Relaxed crystal structures

Ti63Bi (Fmm2), relaxed in r2SCAN:
{"group": "Fmm2", "cell": {"a": 11.739, "b": 18.623, "c": 20.385}, "sites": [["Ti", "4a", 0, 0, 0], ["Ti", "4a", 0, 0, 0.2499], ["Ti", "4a", 0, 0, 0.5], ["Ti", "8b", 0.25, 0.25, 0.0001], ["Ti", "8b", 0.25, 0.25, 0.2505], ["Ti", "8c", 0, 0.1238, 0.0837], ["Ti", "8c", 0, 0.1245, 0.3339], ["Ti", "8c", 0, 0.1271, 0.5813], ["Ti", "8c", 0, 0.128, 0.8349], ["Ti", "8c", 0, 0.2488, 0.0004], ["Ti", "8c", 0, 0.2489, 0.7512], ["Ti", "8d", 0.1243, 0, 0.3759], ["Ti", "8d", 0.1249, 0, 0.6231], ["Ti", "8d", 0.1264, 0, 0.126], ["Ti", "8d", 0.1286, 0, 0.8767], ["Ti", "8d", 0.2468, 0, 0.252], ["Ti", "8d", 0.2493, 0, 0.0011], ["Ti", "16e", 0.1242, 0.125, 0.4584], ["Ti", "16e", 0.1242, 0.2497, 0.8759], ["Ti", "16e", 0.1253, 0.125, 0.209], ["Ti", "16e", 0.1248, 0.2491, 0.1255], ["Ti", "16e", 0.1256, 0.1252, 0.9583], ["Ti", "16e", 0.1269, 0.1286, 0.7074], ["Ti", "16e", 0.2466, 0.1266, 0.3347], ["Ti", "16e", 0.2489, 0.1256, 0.5834], ["Bi", "4a", 0, 0, 0.7503]]}

LiTi63 (Fmm2), relaxed in r2SCAN:
{"group": "Fmm2", "cell": {"a": 11.732, "b": 18.537, "c": 20.337}, "sites": [["Li", "4a", 0, 0, 0], ["Ti", "4a", 0, 0, 0.2493], ["Ti", "4a", 0, 0, 0.5], ["Ti", "4a", 0, 0, 0.7503], ["Ti", "8b", 0.25, 0.25, 0.25], ["Ti", "8b", 0.25, 0.25, 0.4996], ["Ti", "8c", 0, 0.1243, 0.0838], ["Ti", "8c", 0, 0.1237, 0.3333], ["Ti", "8c", 0, 0.1253, 0.583], ["Ti", "8c", 0, 0.1263, 0.8332], ["Ti", "8c", 0, 0.2456, 0.0005], ["Ti", "8c", 0, 0.2494, 0.2506], ["Ti", "8d", 0.1222, 0, 0.8741], ["Ti", "8d", 0.125, 0, 0.6251], ["Ti", "8d", 0.1269, 0, 0.376], ["Ti", "8d", 0.1278, 0, 0.1244], ["Ti", "8d", 0.2498, 0, 0.2503], ["Ti", "8d", 0.2497, 0, 0.5021], ["Ti", "16e", 0.1243, 0.1254, 0.4589], ["Ti", "16e", 0.1245, 0.1251, 0.7083], ["Ti", "16e", 0.1241, 0.25, 0.1252], ["Ti", "16e", 0.1251, 0.125, 0.2082], ["Ti", "16e", 0.1246, 0.2495, 0.3754], ["Ti", "16e", 0.126, 0.1244, 0.9578], ["Ti", "16e", 0.2496, 0.1251, 0.8334], ["Ti", "16e", 0.2499, 0.1261, 0.0836]]}

CaTi63 (Fmm2), relaxed in r2SCAN:
{"group": "Fmm2", "cell": {"a": 11.779, "b": 18.598, "c": 20.432}, "sites": [["Ca", "4a", 0, 0, 0], ["Ti", "4a", 0, 0, 0.2497], ["Ti", "4a", 0, 0, 0.4989], ["Ti", "4a", 0, 0, 0.7502], ["Ti", "8b", 0.25, 0.25, 0.0003], ["Ti", "8b", 0.25, 0.25, 0.2496], ["Ti", "8c", 0, 0.1243, 0.3323], ["Ti", "8c", 0, 0.1247, 0.5819], ["Ti", "8c", 0, 0.1262, 0.8344], ["Ti", "8c", 0, 0.1283, 0.0883], ["Ti", "8c", 0, 0.2447, 0.0002], ["Ti", "8c", 0, 0.2498, 0.75], ["Ti", "8d", 0.1254, 0, 0.3752], ["Ti", "8d", 0.1246, 0, 0.6247], ["Ti", "8d", 0.1286, 0, 0.1288], ["Ti", "8d", 0.1285, 0, 0.8709], ["Ti", "8d", 0.2422, 0, 0.4998], ["Ti", "8d", 0.2483, 0, 0.2502], ["Ti", "16e", 0.1226, 0.126, 0.459], ["Ti", "16e", 0.1245, 0.1242, 0.7081], ["Ti", "16e", 0.125, 0.2484, 0.3745], ["Ti", "16e", 0.1252, 0.2482, 0.6252], ["Ti", "16e", 0.1261, 0.1262, 0.2082], ["Ti", "16e", 0.1331, 0.1278, 0.9549], ["Ti", "16e", 0.2468, 0.1254, 0.0826], ["Ti", "16e", 0.2494, 0.1257, 0.8322]]}

CaTi63 (Fmm2), relaxed in PBEsol:
{"group": "Fmm2", "cell": {"a": 11.643, "b": 18.399, "c": 20.184}, "sites": [["Ca", "4a", 0, 0, 0], ["Ti", "4a", 0, 0, 0.2498], ["Ti", "4a", 0, 0, 0.4988], ["Ti", "4a", 0, 0, 0.7501], ["Ti", "8b", 0.25, 0.25, 0.0002], ["Ti", "8b", 0.25, 0.25, 0.2495], ["Ti", "8c", 0, 0.1244, 0.3325], ["Ti", "8c", 0, 0.1246, 0.5821], ["Ti", "8c", 0, 0.126, 0.8344], ["Ti", "8c", 0, 0.1283, 0.0885], ["Ti", "8c", 0, 0.2453, 0.0003], ["Ti", "8c", 0, 0.2497, 0.7501], ["Ti", "8d", 0.1251, 0, 0.375], ["Ti", "8d", 0.1247, 0, 0.6248], ["Ti", "8d", 0.1288, 0, 0.1292], ["Ti", "8d", 0.1291, 0, 0.8707], ["Ti", "8d", 0.2416, 0, 0.4997], ["Ti", "8d", 0.2483, 0, 0.2503], ["Ti", "16e", 0.1226, 0.126, 0.4591], ["Ti", "16e", 0.1245, 0.1243, 0.7082], ["Ti", "16e", 0.125, 0.2482, 0.6251], ["Ti", "16e", 0.1248, 0.2485, 0.3746], ["Ti", "16e", 0.1261, 0.1262, 0.2084], ["Ti", "16e", 0.1331, 0.1278, 0.9551], ["Ti", "16e", 0.247, 0.1254, 0.0828], ["Ti", "16e", 0.2494, 0.1257, 0.8323]]}

Ti63Bi (Fmm2), relaxed in PBEsol:
{"group": "Fmm2", "cell": {"a": 11.599, "b": 18.457, "c": 20.134}, "sites": [["Ti", "4a", 0, 0, 0.0004], ["Ti", "4a", 0, 0, 0.2504], ["Ti", "4a", 0, 0, 0.5], ["Ti", "8b", 0.25, 0.25, 0.0001], ["Ti", "8b", 0.25, 0.25, 0.2496], ["Ti", "8c", 0, 0.124, 0.4166], ["Ti", "8c", 0, 0.1247, 0.1664], ["Ti", "8c", 0, 0.1272, 0.919], ["Ti", "8c", 0, 0.1281, 0.6653], ["Ti", "8c", 0, 0.2488, 0.5], ["Ti", "8c", 0, 0.249, 0.7492], ["Ti", "8d", 0.1242, 0, 0.1242], ["Ti", "8d", 0.1251, 0, 0.8772], ["Ti", "8d", 0.1262, 0, 0.3744], ["Ti", "8d", 0.1285, 0, 0.6234], ["Ti", "8d", 0.2467, 0, 0.2484], ["Ti", "8d", 0.2494, 0, 0.4993], ["Ti", "16e", 0.1241, 0.1251, 0.0419], ["Ti", "16e", 0.1243, 0.2498, 0.6244], ["Ti", "16e", 0.1252, 0.1251, 0.2912], ["Ti", "16e", 0.1249, 0.2489, 0.3747], ["Ti", "16e", 0.1257, 0.1252, 0.542], ["Ti", "16e", 0.1271, 0.1285, 0.793], ["Ti", "16e", 0.2467, 0.1265, 0.1656], ["Ti", "16e", 0.2488, 0.1255, 0.917], ["Bi", "4a", 0, 0, 0.75]]}

ScTi63 (Fmm2), relaxed in r2SCAN:
{"group": "Fmm2", "cell": {"a": 11.759, "b": 18.56, "c": 20.402}, "sites": [["Sc", "4a", 0, 0, 0], ["Ti", "4a", 0, 0, 0.25], ["Ti", "4a", 0, 0, 0.4995], ["Ti", "4a", 0, 0, 0.75], ["Ti", "8b", 0.25, 0.25, 0.0002], ["Ti", "8b", 0.25, 0.25, 0.2498], ["Ti", "8c", 0, 0.1248, 0.3326], ["Ti", "8c", 0, 0.125, 0.5823], ["Ti", "8c", 0, 0.1254, 0.8338], ["Ti", "8c", 0, 0.1266, 0.0856], ["Ti", "8c", 0, 0.2475, 0], ["Ti", "8c", 0, 0.2498, 0.75], ["Ti", "8d", 0.125, 0, 0.375], ["Ti", "8d", 0.1245, 0, 0.6249], ["Ti", "8d", 0.1263, 0, 0.1268], ["Ti", "8d", 0.1269, 0, 0.8731], ["Ti", "8d", 0.2462, 0, 0.4997], ["Ti", "8d", 0.2492, 0, 0.25], ["Ti", "16e", 0.1236, 0.1256, 0.4585], ["Ti", "16e", 0.1248, 0.1247, 0.708], ["Ti", "16e", 0.1251, 0.2493, 0.3748], ["Ti", "16e", 0.1252, 0.2491, 0.625], ["Ti", "16e", 0.1255, 0.1256, 0.2081], ["Ti", "16e", 0.1291, 0.1263, 0.9564], ["Ti", "16e", 0.2483, 0.125, 0.0828], ["Ti", "16e", 0.2498, 0.1253, 0.8325]]}

Ti63Al (Fmm2), relaxed in r2SCAN:
{"group": "Fmm2", "cell": {"a": 11.724, "b": 18.541, "c": 20.335}, "sites": [["Ti", "4a", 0, 0, 0], ["Ti", "4a", 0, 0, 0.2497], ["Ti", "4a", 0, 0, 0.5004], ["Ti", "8b", 0.25, 0.25, 0.2502], ["Ti", "8b", 0.25, 0.25, 0.4999], ["Ti", "8c", 0, 0.1242, 0.4164], ["Ti", "8c", 0, 0.1241, 0.668], ["Ti", "8c", 0, 0.1254, 0.1664], ["Ti", "8c", 0, 0.1263, 0.9183], ["Ti", "8c", 0, 0.2491, 0.4997], ["Ti", "8c", 0, 0.2487, 0.7496], ["Ti", "8d", 0.1219, 0, 0.8743], ["Ti", "8d", 0.1247, 0, 0.1247], ["Ti", "8d", 0.1262, 0, 0.3743], ["Ti", "8d", 0.126, 0, 0.6267], ["Ti", "8d", 0.2477, 0, 0.7485], ["Ti", "8d", 0.2498, 0, 0.9996], ["Ti", "16e", 0.1232, 0.1245, 0.7911], ["Ti", "16e", 0.1242, 0.2491, 0.6247], ["Ti", "16e", 0.1246, 0.1254, 0.0418], ["Ti", "16e", 0.1249, 0.1246, 0.542], ["Ti", "16e", 0.1248, 0.2499, 0.8745], ["Ti", "16e", 0.1257, 0.1249, 0.2916], ["Ti", "16e", 0.2474, 0.1262, 0.166], ["Ti", "16e", 0.2496, 0.125, 0.9163], ["Al", "4a", 0, 0, 0.75]]}

Ti63Ga (Fmm2), relaxed in r2SCAN:
{"group": "Fmm2", "cell": {"a": 11.719, "b": 18.538, "c": 20.322}, "sites": [["Ti", "4a", 0, 0, 0], ["Ti", "4a", 0, 0, 0.2496], ["Ti", "4a", 0, 0, 0.5004], ["Ti", "8b", 0.25, 0.25, 0.2504], ["Ti", "8b", 0.25, 0.25, 0.4998], ["Ti", "8c", 0, 0.124, 0.4162], ["Ti", "8c", 0, 0.1236, 0.6684], ["Ti", "8c", 0, 0.1255, 0.1661], ["Ti", "8c", 0, 0.1265, 0.9185], ["Ti", "8c", 0, 0.2485, 0.7495], ["Ti", "8c", 0, 0.249, 0.4997], ["Ti", "8d", 0.1212, 0, 0.8742], ["Ti", "8d", 0.1248, 0, 0.1247], ["Ti", "8d", 0.1263, 0, 0.627], ["Ti", "8d", 0.1265, 0, 0.3741], ["Ti", "8d", 0.2471, 0, 0.7481], ["Ti", "8d", 0.2496, 0, 0.9996], ["Ti", "16e", 0.1224, 0.1241, 0.7908], ["Ti", "16e", 0.1239, 0.2488, 0.6246], ["Ti", "16e", 0.1248, 0.1244, 0.542], ["Ti", "16e", 0.1245, 0.1255, 0.0418], ["Ti", "16e", 0.1248, 0.2498, 0.8744], ["Ti", "16e", 0.126, 0.1249, 0.2915], ["Ti", "16e", 0.2468, 0.1265, 0.1658], ["Ti", "16e", 0.2495, 0.1249, 0.9162], ["Ga", "4a", 0, 0, 0.7499]]}

Ti63Fe (Fmm2), relaxed in r2SCAN:
{"group": "Fmm2", "cell": {"a": 11.719, "b": 18.529, "c": 20.305}, "sites": [["Ti", "4a", 0, 0, 0], ["Ti", "4a", 0, 0, 0.2498], ["Ti", "4a", 0, 0, 0.5009], ["Ti", "8b", 0.25, 0.25, 0.0001], ["Ti", "8b", 0.25, 0.25, 0.2507], ["Ti", "8c", 0, 0.1234, 0.6686], ["Ti", "8c", 0, 0.1242, 0.4166], ["Ti", "8c", 0, 0.1253, 0.1665], ["Ti", "8c", 0, 0.1259, 0.9179], ["Ti", "8c", 0, 0.2484, 0.7499], ["Ti", "8c", 0, 0.2493, 0.4998], ["Ti", "8d", 0.1213, 0, 0.8742], ["Ti", "8d", 0.1251, 0, 0.125], ["Ti", "8d", 0.1263, 0, 0.3746], ["Ti", "8d", 0.126, 0, 0.6273], ["Ti", "8d", 0.2472, 0, 0.7486], ["Ti", "8d", 0.2494, 0, 0], ["Ti", "16e", 0.1222, 0.1238, 0.7908], ["Ti", "16e", 0.1241, 0.249, 0.625], ["Ti", "16e", 0.1247, 0.1244, 0.542], ["Ti", "16e", 0.1247, 0.1254, 0.0419], ["Ti", "16e", 0.1248, 0.2497, 0.8748], ["Ti", "16e", 0.1257, 0.1247, 0.2919], ["Ti", "16e", 0.248, 0.126, 0.1663], ["Ti", "16e", 0.2497, 0.1248, 0.9164], ["Fe", "4a", 0, 0, 0.7502]]}

Ti63Fe (Fmm2), relaxed in PBEsol:
{"group": "Fmm2", "cell": {"a": 11.675, "b": 18.252, "c": 19.956}, "sites": [["Ti", "4a", 0, 0, 0], ["Ti", "4a", 0, 0, 0.2499], ["Ti", "4a", 0, 0, 0.502], ["Ti", "8b", 0.25, 0.25, 0.0003], ["Ti", "8b", 0.25, 0.25, 0.2509], ["Ti", "8c", 0, 0.1211, 0.6683], ["Ti", "8c", 0, 0.1245, 0.4151], ["Ti", "8c", 0, 0.1236, 0.9138], ["Ti", "8c", 0, 0.1247, 0.1644], ["Ti", "8c", 0, 0.2472, 0.7482], ["Ti", "8c", 0, 0.2495, 0.4983], ["Ti", "8d", 0.1245, 0, 0.8758], ["Ti", "8d", 0.1253, 0, 0.3742], ["Ti", "8d", 0.1265, 0, 0.1238], ["Ti", "8d", 0.1267, 0, 0.6301], ["Ti", "8d", 0.2488, 0, 0.2477], ["Ti", "8d", 0.2492, 0, 0.4997], ["Ti", "16e", 0.122, 0.1208, 0.7868], ["Ti", "16e", 0.1224, 0.2488, 0.6246], ["Ti", "16e", 0.1244, 0.1239, 0.5412], ["Ti", "16e", 0.1242, 0.1255, 0.0389], ["Ti", "16e", 0.124, 0.2484, 0.8737], ["Ti", "16e", 0.1249, 0.1256, 0.2903], ["Ti", "16e", 0.2469, 0.1268, 0.1642], ["Ti", "16e", 0.2484, 0.1255, 0.4143], ["Fe", "4a", 0, 0, 0.7806]]}
